Relaxed surfaces of Ca5Hg6O11 (Cmcm)

Miller indices refer to the conventional cell with roughly a = 3.5 Å, b = 12.6 Å, c = 42.2 Å. A slab's termination, or an adsorbate's site, needn't be the most stable one. Unless it was free, the lattice is the bulk crystal's, which may come from another functional.

A (001) slab (20 Ca, 24 Hg and 44 O atoms), relaxed in r2SCAN with the first 78 atoms held:
88
Lattice="6.458 0 0 -1.9588 6.8383 0 0 0 56.5883" pbc="T T F"
Ca 0.36 0.103 11.782
Ca -0.619 3.522 11.782
O 1.002 2.137 12.782
O 0.023 5.556 12.782
Hg 2.843 2.664 13.235
Hg 1.863 6.083 13.235
O 4.677 3.19 13.734
O 3.698 6.609 13.734
Ca -0.244 1.78 14.819
Ca -1.224 5.199 14.819
O 1.267 0.363 15.922
O 0.288 3.782 15.922
Hg 3.111 0.891 16.352
Hg 2.132 4.31 16.352
O 4.953 1.419 16.788
O 3.974 4.838 16.788
Ca 0 0 17.902
Ca -0.979 3.419 17.902
O 0.525 2 19.016
O -0.454 5.419 19.016
Hg 2.367 2.528 19.452
Hg 1.388 5.947 19.452
O 4.212 3.056 19.882
O 3.232 6.475 19.882
Ca 5.723 1.639 20.985
Ca 4.744 5.058 20.985
O 0.801 0.23 22.07
O -0.178 3.649 22.07
Hg 2.636 0.755 22.569
Hg 1.657 4.174 22.569
O 4.476 1.282 23.023
O 3.497 4.701 23.023
Ca 5.119 3.316 24.022
Ca 4.139 6.735 24.022
O 0.091 1.876 25.031
O -0.888 5.295 25.031
Hg 1.103 2.166 26.672
Hg 0.124 5.585 26.672
O 2.192 2.478 28.294
O 1.213 5.897 28.294
Hg 1.103 2.166 29.916
Hg 0.124 5.585 29.916
O 0.091 1.876 31.557
O -0.888 5.295 31.557
Ca 5.119 3.316 32.566
Ca 4.139 6.735 32.566
O 4.476 1.282 33.566
O 3.497 4.701 33.566
Hg 2.636 0.755 34.019
Hg 1.657 4.174 34.019
O 0.801 0.23 34.518
O -0.178 3.649 34.518
Ca 5.723 1.639 35.603
Ca 4.744 5.058 35.603
O 4.212 3.056 36.706
O 3.232 6.475 36.706
Hg 2.367 2.528 37.136
Hg 1.388 5.947 37.136
O 0.525 2 37.572
O -0.454 5.419 37.572
Ca 0 0 38.686
Ca -0.979 3.419 38.686
O 4.953 1.419 39.8
O 3.974 4.838 39.8
Hg 3.111 0.891 40.236
Hg 2.132 4.31 40.236
O 1.267 0.363 40.666
O 0.288 3.782 40.666
Ca -0.244 1.78 41.769
Ca -1.224 5.199 41.769
O 4.677 3.19 42.854
O 3.698 6.609 42.854
Hg 2.843 2.664 43.353
Hg 1.863 6.083 43.353
O 1.002 2.137 43.807
O 0.023 5.556 43.807
Ca 0.36 0.103 44.806
Ca -0.619 3.522 44.806
O 0.599 6.171 9.701
Hg 3.851 0.898 10.03
Hg 2.244 5.028 10.261
O 5.554 1.673 10.613
O 3.999 4.682 11.071
O 4.978 1.262 45.517
O 4.575 5.092 45.976
Hg 3.223 1.609 46.327
Hg 2.872 4.317 46.559
O 1.578 2.752 46.887

A (001) slab (10 Ca, 12 Hg and 22 O atoms), relaxed in r2SCAN with the first 37 atoms held:
44
Lattice="3.5567 0 0 1.7783 6.2084 0 0 0 54.9661" pbc="T T F"
Ca 3.557 0.375 11.782
O 1.778 1.552 12.782
Hg 1.778 3.466 13.235
O 1.778 5.375 13.734
Ca 1.778 0.255 14.819
O 3.557 1.318 15.922
Hg 3.557 3.236 16.352
O 3.557 5.152 16.788
Ca 0 0 17.902
O 1.778 1.056 19.016
Hg 1.778 2.972 19.452
O 1.778 4.89 19.882
Ca 3.557 5.953 20.985
O 3.557 0.834 22.07
Hg 3.557 2.742 22.569
O 3.557 4.656 23.023
Ca 1.778 5.834 24.022
O 1.778 0.604 25.031
Hg 1.778 1.657 26.672
O 1.778 2.79 28.294
Hg 1.778 1.657 29.916
O 1.778 0.604 31.557
Ca 1.778 5.834 32.566
O 3.557 4.656 33.566
Hg 3.557 2.742 34.019
O 3.557 0.834 34.518
Ca 3.557 5.953 35.603
O 1.778 4.89 36.706
Hg 1.778 2.972 37.136
O 1.778 1.056 37.572
Ca 0 0 38.686
O 3.557 5.152 39.8
Hg 3.557 3.236 40.236
O 3.557 1.318 40.666
Ca 1.778 0.255 41.769
O 1.778 5.375 42.854
Hg 1.778 3.466 43.353
O 3.557 1.65 9.818
Hg 3.557 3.492 10.317
O 3.557 5.284 11.029
O 1.778 1.552 43.817
Ca 3.557 0.361 44.832
O 3.557 5.558 45.771
Hg 3.557 3.656 46.563
